Relaxed crystal structures

K3BP2 (C2/c), relaxed in r2SCAN:
{"group": "C2/c", "cell": {"a": 10.767, "b": 8.87, "c": 8.132, "beta": 109.9}, "sites": [["K", "8f", 0.3466, 0.5823, 0.0169], ["K", "4e", 0, 0.5675, 0.25], ["B", "4c", 0.25, 0.25, 0], ["P", "8f", 0.3486, 0.2323, 0.8649]]}

KBaP (F-43m), relaxed in r2SCAN:
{"group": "F-43m", "cell": {"a": 7.639}, "sites": [["P", "4a", 0, 0, 0], ["Ba", "4c", 0.25, 0.25, 0.25], ["K", "4d", 0.75, 0.75, 0.75]]}

CsNa2BP2 (I4/mmm), relaxed in r2SCAN:
{"group": "I4/mmm", "cell": {"a": 5.126, "c": 12.516}, "sites": [["B", "2a", 0, 0, 0], ["Cs", "2b", 0, 0, 0.5], ["Na", "4d", 0, 0.5, 0.25], ["P", "4e", 0, 0, 0.1415]]}

CsLi2BP2 (I4/mmm), relaxed in r2SCAN:
{"group": "I4/mmm", "cell": {"a": 4.844, "c": 11.477}, "sites": [["B", "2a", 0, 0, 0], ["Cs", "2b", 0, 0, 0.5], ["Li", "4d", 0, 0.5, 0.25], ["P", "4e", 0, 0, 0.1543]]}

Cs3BP2 (C2/c), relaxed in r2SCAN:
{"group": "C2/c", "cell": {"a": 11.268, "b": 9.717, "c": 9, "beta": 108.76}, "sites": [["Cs", "8f", 0.3489, 0.58, 0.0286], ["Cs", "4e", 0, 0.5708, 0.25], ["B", "4c", 0.25, 0.25, 0], ["P", "8f", 0.3288, 0.2282, 0.8597]]}

K2NaScP2 (Ibam), relaxed in r2SCAN:
{"group": "Ibam", "cell": {"a": 6.758, "b": 14.704, "c": 6.657}, "sites": [["K", "8j", 0.221, 0.1811, 0], ["Na", "4a", 0, 0, 0.25], ["Sc", "4b", 0.5, 0, 0.25], ["P", "8j", 0.2113, 0.406, 0]]}

KNa2BP2 (I4/mmm), relaxed in r2SCAN:
{"group": "I4/mmm", "cell": {"a": 4.84, "c": 13.172}, "sites": [["B", "2a", 0, 0, 0], ["K", "2b", 0, 0, 0.5], ["Na", "4d", 0, 0.5, 0.25], ["P", "4e", 0, 0, 0.1342]]}

RbLi2BP2 (I4/mmm), relaxed in LAK:
{"group": "I4/mmm", "cell": {"a": 4.663, "c": 11.906}, "sites": [["B", "2a", 0, 0, 0], ["Rb", "2b", 0, 0, 0.5], ["Li", "4d", 0, 0.5, 0.25], ["P", "4e", 0, 0, 0.1483]]}
